Relaxed surfaces of MgCN2 (I-42d)

Miller indices refer to the conventional cell with roughly a = 8.8 Å, c = 5.6 Å. A slab's termination, or an adsorbate's site, needn't be the most stable one. Unless it was free, the lattice is the bulk crystal's, which may come from another functional.

A (110) slab (8 C, 8 Mg and 16 N atoms), relaxed in r2SCAN+rVV10 with the first 16 atoms held:
32
Lattice="5.628 0 0 2.814 6.1929 0 0 0 25.1123" pbc="T T F"
N 4.638 4.583 10.256
C 3.517 4.255 10.618
Mg 2.11 1.856 10.7
N 2.396 3.893 10.946
N 3.803 0.797 11.069
Mg 6.331 4.953 11.316
C 4.924 1.158 11.398
N 6.045 1.487 11.759
N 6.045 4.706 13.353
C 4.924 5.035 13.714
Mg 0.703 1.24 13.796
N 3.803 5.396 14.043
N 2.396 2.3 14.166
Mg 2.11 4.336 14.413
C 3.517 1.938 14.495
N 4.638 1.61 14.856
N 3.094 4.35 7.314
C 7.649 4.857 7.475
N 6.524 5.38 7.639
Mg 3.598 1.146 7.889
N 5.241 2.266 7.999
Mg 4.881 4.321 8.165
C 6.35 1.879 8.326
N 1.826 1.517 8.696
N 7.454 4.676 16.416
C 6.35 4.314 16.787
Mg 4.881 1.871 16.947
N 5.241 3.927 17.114
Mg 3.598 5.047 17.223
N 0.896 0.813 17.474
C 2.021 1.336 17.637
N 3.094 1.843 17.798

A (310) slab (16 C, 16 Mg and 32 N atoms), relaxed in r2SCAN+rVV10 with the first 26 atoms held:
64
Lattice="5.628 0 0 2.814 13.8477 0 0 0 24.8403" pbc="T T F"
C 3.517 9.524 10.517
N 0.989 1.432 10.734
C 2.11 1.903 10.866
N 3.231 2.358 11.043
N 3.231 5.95 11.028
N 4.638 9.392 10.988
N 7.452 12.764 11.083
C 2.11 6.406 11.204
N 6.617 6.876 11.337
C 6.331 12.632 11.553
Mg 3.517 13.569 11.866
N 5.21 12.456 12.009
Mg 4.924 6.094 12.141
Mg 4.924 10.524 12.699
N 5.21 4.162 12.831
Mg 3.517 3.048 12.975
C 6.331 3.985 13.287
N 6.617 9.741 13.504
C 2.11 10.211 13.636
N 0.418 0.411 13.798
N 1.825 3.853 13.757
N 3.231 10.667 13.812
N 4.638 7.225 13.853
C 4.924 0.867 13.974
N 3.803 1.337 14.106
C 3.517 7.093 14.323
N 2.391 1.233 7.264
C 3.501 1.127 7.711
Mg 1.871 6.786 7.675
Mg 0.775 0.278 7.783
N 3.797 6.779 7.942
C 4.864 7.345 8.081
N 4.647 1.058 8.19
N 5.959 7.866 8.242
N 1.697 4.892 8.312
N 3.694 12.253 8.41
N 5.912 11.228 8.527
C 4.828 11.734 8.474
C 6.28 4.451 8.772
N 5.237 4.032 9.234
Mg 3.52 5.052 9.221
Mg 7.672 11.593 9.331
Mg 4.899 2.113 9.894
N 2.401 9.668 10.054
Mg 6.301 8.664 10.16
Mg 6.301 7.953 14.68
N 2.401 6.949 14.786
Mg 2.085 0.657 14.946
Mg 2.044 5.024 15.509
Mg 3.52 11.565 15.619
N 5.237 12.586 15.606
C 6.28 12.167 16.069
N 5.912 5.389 16.314
N 3.694 4.365 16.43
C 4.828 4.883 16.367
N 7.325 11.725 16.529
N 5.959 8.752 16.598
N 1.833 1.712 16.65
C 4.864 9.272 16.76
N 3.797 9.838 16.898
C 0.687 1.643 17.129
Mg 3.589 2.491 17.057
Mg 7.499 9.832 17.165
N 5.205 1.536 17.576
